Relaxed surfaces of OsPt3Co4 (P-6m2)

Miller indices refer to the conventional cell with roughly a = 5.4 Å, c = 4.2 Å. A slab's termination, or an adsorbate's site, needn't be the most stable one. Unless it was free, the lattice is the bulk crystal's, which may come from another functional.

A (0001) slab (12 Co, 3 Os and 9 Pt atoms, net moment 30.4 μB), relaxed in r2SCAN with the first 12 atoms held:
24
Lattice="5.3667 0 0 -2.6833 4.6477 0 0 0 24.9772" pbc="T T F"
Pt 2.683 0 5.925
Pt -1.342 2.324 5.925
Pt 1.342 2.324 5.925
Os 0 0 6.074
Co 0 1.519 8.049
Co 2.683 1.549 8.016
Co -1.368 3.888 8.049
Co 1.368 3.888 8.049
Os 0 0 10.179
Pt 2.683 0.004 10.179
Pt 1.345 2.322 10.179
Pt 4.021 2.322 10.179
Co 0 1.512 12.297
Co 2.683 1.549 12.295
Co -1.374 3.892 12.297
Co 1.374 3.892 12.297
Os 0 0 14.43
Pt 2.683 0.002 14.409
Pt 1.344 2.323 14.409
Pt 4.023 2.323 14.409
Co 0 1.522 16.502
Co 2.683 1.549 16.52
Co -1.366 3.887 16.502
Co 1.366 3.887 16.502

A (0001) slab with H2O added as an adsorbate (36 Co, 2 H, 1 O, 9 Os and 27 Pt atoms, net moment 89.5 μB), relaxed in r2SCAN with the first 36 atoms held:
75
Lattice="0 9.2954 0 -8.05 4.6477 0 0 0 24.9772" pbc="T T F"
Co -2.683 1.549 5.956
Co 0 1.522 5.974
Co -6.732 3.887 5.974
Co -4.001 3.887 5.974
Co -1.366 3.887 5.974
Co -5.367 6.197 5.956
Co -2.683 6.169 5.974
Co 0 6.197 5.956
Co -6.684 8.535 5.974
Co -4.049 8.535 5.974
Co -1.318 8.535 5.974
Co -5.367 10.817 5.974
Os 0 0 8.046
Os -2.683 4.648 8.046
Os -5.367 9.295 8.046
Pt -4.023 2.323 8.066
Pt -1.344 2.323 8.066
Pt -5.367 4.65 8.066
Pt 0 4.65 8.066
Pt -6.707 6.97 8.066
Pt -4.027 6.97 8.066
Pt -1.34 6.97 8.066
Pt -2.683 9.298 8.066
Pt -6.71 11.618 8.066
Co -2.683 1.549 10.179
Co 0 1.512 10.179
Co -6.741 3.892 10.179
Co -3.992 3.892 10.179
Co -1.374 3.892 10.179
Co -5.367 6.197 10.179
Co -2.683 6.159 10.179
Co 0 6.197 10.179
Co -6.676 8.54 10.179
Co -4.058 8.54 10.179
Co -1.309 8.54 10.179
Co -5.367 10.807 10.179
Os -0.001 0 12.293
Pt -4.021 2.322 12.297
Pt -1.344 2.324 12.304
Os -2.683 4.648 12.287
Pt -5.366 4.651 12.305
Pt 0 4.651 12.299
Pt -6.706 6.97 12.304
Pt -4.029 6.969 12.299
Pt -1.34 6.97 12.304
Os -5.367 9.295 12.286
Pt -2.684 9.298 12.303
Pt -6.711 11.618 12.305
Co 0 1.484 14.433
Co -6.769 3.908 14.435
Co -3.986 3.887 14.425
Co -1.37 3.898 14.43
Co -2.688 6.155 14.427
Co -6.674 8.545 14.427
Co -4.061 8.534 14.428
Co -1.284 8.553 14.433
Co -5.361 10.803 14.425
Co -5.368 6.201 14.459
Co -0.001 6.196 14.459
Co -2.686 10.844 14.456
Os -2.686 4.65 16.42
Os -5.368 9.296 16.42
Os 0 0 16.465
Pt -4.024 2.324 16.54
Pt -1.346 2.332 16.531
Pt -5.355 4.647 16.533
Pt -0.001 4.649 16.542
Pt -6.704 6.981 16.534
Pt -4.026 6.972 16.542
Pt -1.347 6.963 16.534
Pt -2.691 9.294 16.531
Pt -6.702 11.609 16.534
O -8.019 13.909 18.774
H -7.149 4.981 18.985
H -7.956 12.962 18.964

A (0001) slab with H2O added as an adsorbate (36 Co, 2 H, 1 O, 9 Os and 27 Pt atoms, net moment 90.2 μB), relaxed in r2SCAN with the first 36 atoms held:
75
Lattice="0 9.2954 0 -8.05 4.6477 0 0 0 24.9772" pbc="T T F"
Pt -4.025 2.324 5.925
Pt -1.342 2.324 5.925
Pt -5.367 4.648 5.925
Pt 0 4.648 5.925
Pt -6.708 6.971 5.925
Pt -4.025 6.971 5.925
Pt -1.342 6.971 5.925
Pt -2.683 9.296 5.925
Pt -6.709 11.619 5.925
Os 0 0 6.074
Os -2.683 4.648 6.074
Os -5.367 9.295 6.074
Co -2.683 1.549 8.016
Co 0 1.519 8.049
Co -6.735 3.888 8.049
Co -3.999 3.888 8.049
Co -1.368 3.888 8.049
Co -5.367 6.197 8.016
Co -2.683 6.167 8.049
Co 0 6.197 8.016
Co -6.682 8.536 8.049
Co -4.051 8.536 8.049
Co -1.315 8.536 8.049
Co -5.367 10.814 8.049
Os 0 0 10.179
Pt -4.021 2.322 10.179
Pt -1.345 2.322 10.179
Os -2.683 4.648 10.179
Pt -5.367 4.652 10.179
Pt 0 4.652 10.179
Pt -6.705 6.969 10.179
Pt -4.029 6.969 10.179
Pt -1.338 6.969 10.179
Os -5.367 9.295 10.179
Pt -2.683 9.3 10.179
Pt -6.712 11.617 10.179
Co -2.665 1.56 12.298
Co -6.735 3.896 12.293
Co -4.013 3.903 12.294
Co -1.374 3.887 12.304
Co -8.039 6.183 12.331
Co -5.394 6.208 12.327
Co -2.69 6.156 12.283
Co -6.691 8.515 12.32
Co -4.05 8.525 12.294
Co -1.287 8.539 12.286
Co -8.043 10.824 12.286
Co -5.373 10.776 12.277
Pt -4.025 2.331 14.372
Os -2.693 4.652 14.395
Pt -4.037 6.97 14.419
Pt -1.333 6.959 14.37
Pt -8.042 9.299 14.437
Os -5.355 9.296 14.403
Pt -2.684 9.296 14.384
Os -0.002 9.284 14.423
Pt -6.711 11.612 14.378
Pt -1.349 2.325 14.456
Pt -5.367 4.657 14.451
Pt -6.721 6.956 14.546
Co -3.904 3.807 16.516
Co -1.427 4.033 16.503
Co -2.66 6.195 16.472
Co -4.04 8.525 16.51
Co -1.404 8.463 16.504
Co -6.529 8.63 16.509
Co -5.361 10.849 16.485
Co -8.03 10.953 16.547
Co -6.728 13.129 16.488
Co -0.282 1.292 16.568
Co -2.837 10.8 16.55
Co -5.271 6.173 16.655
O -5.398 6.143 18.768
H -5.253 5.224 19.033
H -4.623 6.632 19.074

A (0001) slab (36 Co, 9 Os and 27 Pt atoms, net moment 90.3 μB), relaxed in r2SCAN with the first 36 atoms held:
72
Lattice="0 9.2954 0 -8.05 4.6477 0 0 0 24.9772" pbc="T T F"
Pt -4.025 2.324 5.925
Pt -1.342 2.324 5.925
Pt -5.367 4.648 5.925
Pt 0 4.648 5.925
Pt -6.708 6.971 5.925
Pt -4.025 6.971 5.925
Pt -1.342 6.971 5.925
Pt -2.683 9.296 5.925
Pt -6.709 11.619 5.925
Os 0 0 6.074
Os -2.683 4.648 6.074
Os -5.367 9.295 6.074
Co -2.683 1.549 8.016
Co 0 1.519 8.049
Co -6.735 3.888 8.049
Co -3.999 3.888 8.049
Co -1.368 3.888 8.049
Co -5.367 6.197 8.016
Co -2.683 6.167 8.049
Co 0 6.197 8.016
Co -6.682 8.536 8.049
Co -4.051 8.536 8.049
Co -1.315 8.536 8.049
Co -5.367 10.814 8.049
Os 0 0 10.179
Pt -4.021 2.322 10.179
Pt -1.345 2.322 10.179
Os -2.683 4.648 10.179
Pt -5.367 4.652 10.179
Pt 0 4.652 10.179
Pt -6.705 6.969 10.179
Pt -4.029 6.969 10.179
Pt -1.338 6.969 10.179
Os -5.367 9.295 10.179
Pt -2.683 9.3 10.179
Pt -6.712 11.617 10.179
Co -0.002 1.521 12.318
Co -2.67 1.551 12.302
Co -3.998 3.893 12.291
Co -1.367 3.891 12.307
Co -5.381 6.206 12.31
Co -2.678 6.153 12.288
Co -6.686 8.536 12.31
Co -4.054 8.532 12.3
Co -1.298 8.533 12.295
Co -8.043 10.835 12.291
Co -5.374 10.783 12.283
Co -6.746 13.188 12.292
Pt -4.02 2.326 14.384
Pt -1.35 2.322 14.447
Pt -5.36 4.648 14.41
Os -2.687 4.647 14.41
Pt -4.029 6.962 14.408
Pt -1.33 6.961 14.395
Pt -8.04 9.306 14.434
Os -5.36 9.292 14.424
Pt -2.691 9.291 14.405
Os -0.004 9.288 14.436
Pt -6.707 11.619 14.395
Pt -6.719 6.958 14.459
Co -3.942 3.833 16.528
Co -6.696 3.903 16.497
Co -1.382 4.01 16.503
Co -2.66 6.181 16.49
Co -6.586 8.527 16.512
Co -4.082 8.471 16.524
Co -1.368 8.511 16.509
Co -5.359 10.834 16.484
Co -2.797 10.807 16.546
Co -0.16 1.403 16.559
Co -5.351 6.153 16.573
Co -8.006 10.983 16.557

A (0001) slab with NH3 added as an adsorbate (36 Co, 3 H, 1 N, 9 Os and 27 Pt atoms, net moment 89.4 μB), relaxed in r2SCAN with the first 36 atoms held:
76
Lattice="0 9.2954 0 -8.05 4.6477 0 0 0 24.9772" pbc="T T F"
Co -2.683 1.549 5.956
Co 0 1.522 5.974
Co -6.732 3.887 5.974
Co -4.001 3.887 5.974
Co -1.366 3.887 5.974
Co -5.367 6.197 5.956
Co -2.683 6.169 5.974
Co 0 6.197 5.956
Co -6.684 8.535 5.974
Co -4.049 8.535 5.974
Co -1.318 8.535 5.974
Co -5.367 10.817 5.974
Os 0 0 8.046
Os -2.683 4.648 8.046
Os -5.367 9.295 8.046
Pt -4.023 2.323 8.066
Pt -1.344 2.323 8.066
Pt -5.367 4.65 8.066
Pt 0 4.65 8.066
Pt -6.707 6.97 8.066
Pt -4.027 6.97 8.066
Pt -1.34 6.97 8.066
Pt -2.683 9.298 8.066
Pt -6.71 11.618 8.066
Co -2.683 1.549 10.179
Co 0 1.512 10.179
Co -6.741 3.892 10.179
Co -3.992 3.892 10.179
Co -1.374 3.892 10.179
Co -5.367 6.197 10.179
Co -2.683 6.159 10.179
Co 0 6.197 10.179
Co -6.676 8.54 10.179
Co -4.058 8.54 10.179
Co -1.309 8.54 10.179
Co -5.367 10.807 10.179
Os 0 0 12.299
Pt -4.022 2.322 12.3
Pt -1.344 2.322 12.305
Os -2.683 4.648 12.286
Pt -5.367 4.651 12.305
Pt 0 4.651 12.3
Pt -6.706 6.97 12.305
Pt -4.028 6.97 12.3
Pt -1.339 6.97 12.305
Os -5.367 9.295 12.286
Pt -2.683 9.298 12.305
Pt -6.711 11.618 12.305
Co 0 1.48 14.441
Co -6.768 3.908 14.441
Co -3.988 3.887 14.426
Co -1.372 3.898 14.426
Co -2.689 6.158 14.426
Co -6.678 8.545 14.426
Co -4.062 8.535 14.426
Co -1.282 8.555 14.441
Co -5.361 10.806 14.426
Co -2.682 1.548 14.459
Co -5.368 6.196 14.459
Co 0 6.199 14.459
Os -2.683 4.648 16.417
Os -5.367 9.295 16.417
Os 0 0 16.506
Pt -4.025 2.324 16.539
Pt -1.348 2.336 16.533
Pt -5.353 4.647 16.533
Pt 0 4.647 16.539
Pt -6.702 6.983 16.533
Pt -4.025 6.972 16.539
Pt -1.349 6.96 16.533
Pt -2.697 9.295 16.533
Pt -6.701 11.608 16.533
N 0 0 18.704
H 0 0.954 19.05
H -7.224 4.171 19.05
H -0.826 8.818 19.05

A (0001) slab with NH3 added as an adsorbate (36 Co, 3 H, 1 N, 9 Os and 27 Pt atoms, net moment 90.6 μB), relaxed in r2SCAN with the first 36 atoms held:
76
Lattice="0 9.2954 0 -8.05 4.6477 0 0 0 24.9772" pbc="T T F"
Pt -4.025 2.324 5.925
Pt -1.342 2.324 5.925
Pt -5.367 4.648 5.925
Pt 0 4.648 5.925
Pt -6.708 6.971 5.925
Pt -4.025 6.971 5.925
Pt -1.342 6.971 5.925
Pt -2.683 9.296 5.925
Pt -6.709 11.619 5.925
Os 0 0 6.074
Os -2.683 4.648 6.074
Os -5.367 9.295 6.074
Co -2.683 1.549 8.016
Co 0 1.519 8.049
Co -6.735 3.888 8.049
Co -3.999 3.888 8.049
Co -1.368 3.888 8.049
Co -5.367 6.197 8.016
Co -2.683 6.167 8.049
Co 0 6.197 8.016
Co -6.682 8.536 8.049
Co -4.051 8.536 8.049
Co -1.315 8.536 8.049
Co -5.367 10.814 8.049
Os 0 0 10.179
Pt -4.021 2.322 10.179
Pt -1.345 2.322 10.179
Os -2.683 4.648 10.179
Pt -5.367 4.652 10.179
Pt 0 4.652 10.179
Pt -6.705 6.969 10.179
Pt -4.029 6.969 10.179
Pt -1.338 6.969 10.179
Os -5.367 9.295 10.179
Pt -2.683 9.3 10.179
Pt -6.712 11.617 10.179
Co -2.683 1.549 12.283
Co -6.729 3.894 12.303
Co -4.007 3.915 12.3
Co -1.389 3.897 12.293
Co -8.023 6.16 12.3
Co -5.367 6.197 12.319
Co -2.691 6.168 12.303
Co 0 6.197 12.297
Co -6.679 8.528 12.303
Co -4.07 8.516 12.3
Co -1.297 8.55 12.293
Co -5.364 10.792 12.293
Os -0.003 0.002 14.41
Pt -1.344 2.327 14.384
Os -2.683 4.644 14.41
Pt -1.343 6.97 14.403
Pt -8.048 9.295 14.403
Os -5.364 9.297 14.41
Pt -2.679 9.296 14.384
Pt -6.709 11.621 14.403
Pt -4.027 11.616 14.384
Pt -5.372 4.656 14.469
Pt -6.698 6.971 14.469
Pt -4.03 6.963 14.469
Co -2.683 1.549 16.498
Co -0.016 1.505 16.503
Co -1.392 3.826 16.521
Co -3.979 3.881 16.503
Co -2.549 6.099 16.513
Co 0 6.197 16.544
Co -4.055 8.557 16.503
Co -1.357 8.588 16.521
Co -6.691 8.686 16.513
Co -5.3 10.825 16.521
Co -6.86 13.101 16.513
Co -5.367 6.197 16.641
N -5.367 6.197 18.707
H -5.202 5.263 19.068
H -6.258 6.522 19.068
H -4.64 6.807 19.068

A (0001) slab (36 Co, 9 Os and 27 Pt atoms, net moment 90.8 μB), relaxed in r2SCAN with the first 36 atoms held:
72
Lattice="0 9.2954 0 -8.05 4.6477 0 0 0 24.9772" pbc="T T F"
Pt -4.025 2.324 5.925
Pt -1.342 2.324 5.925
Pt -5.367 4.648 5.925
Pt 0 4.648 5.925
Pt -6.708 6.971 5.925
Pt -4.025 6.971 5.925
Pt -1.342 6.971 5.925
Pt -2.683 9.296 5.925
Pt -6.709 11.619 5.925
Os 0 0 6.074
Os -2.683 4.648 6.074
Os -5.367 9.295 6.074
Co -2.683 1.549 8.016
Co 0 1.519 8.049
Co -6.735 3.888 8.049
Co -3.999 3.888 8.049
Co -1.368 3.888 8.049
Co -5.367 6.197 8.016
Co -2.683 6.167 8.049
Co 0 6.197 8.016
Co -6.682 8.536 8.049
Co -4.051 8.536 8.049
Co -1.315 8.536 8.049
Co -5.367 10.814 8.049
Os 0 0 10.179
Pt -4.021 2.322 10.179
Pt -1.345 2.322 10.179
Os -2.683 4.648 10.179
Pt -5.367 4.652 10.179
Pt 0 4.652 10.179
Pt -6.705 6.969 10.179
Pt -4.029 6.969 10.179
Pt -1.338 6.969 10.179
Os -5.367 9.295 10.179
Pt -2.683 9.3 10.179
Pt -6.712 11.617 10.179
Co -2.683 1.549 12.298
Co -3.991 3.899 12.3
Co -1.383 3.888 12.299
Co -8.045 6.155 12.3
Co -5.367 6.197 12.298
Co -2.677 6.153 12.3
Co 0 6.197 12.297
Co -6.674 8.548 12.3
Co -4.065 8.537 12.3
Co -1.308 8.549 12.299
Co -5.359 10.801 12.299
Co -6.749 13.185 12.3
Os 0 0 14.418
Pt -1.343 2.325 14.415
Pt -5.364 4.648 14.414
Os -2.683 4.648 14.418
Pt -6.709 6.969 14.414
Pt -4.027 6.974 14.414
Pt -1.343 6.969 14.412
Pt -8.048 9.296 14.412
Os -5.367 9.295 14.418
Pt -2.682 9.296 14.415
Pt -6.71 11.621 14.412
Pt -4.025 11.617 14.415
Co -2.683 1.549 16.524
Co -1.413 3.85 16.516
Co -4.012 3.952 16.517
Co -7.988 6.146 16.517
Co -2.624 6.15 16.519
Co -5.367 6.197 16.526
Co 0 6.197 16.522
Co -4.1 8.492 16.517
Co -6.697 8.595 16.519
Co -1.325 8.594 16.516
Co -5.311 10.794 16.516
Co -6.779 13.141 16.519
